Relaxed crystal structures

HfTaO3N (Cm), relaxed in r2SCAN:
{"group": "Cm", "cell": {"a": 6.903, "b": 6.732, "c": 3.177, "beta": 91.27}, "sites": [["Hf", "2a", 0, 0, 0], ["Ta", "2a", 0.484, 0, 0.5492], ["N", "2a", 0.3132, 0, 1.0038], ["O", "2a", 0.6988, 0, -0.0275], ["O", "4b", 0.003, 0.2006, 0.4976]]}
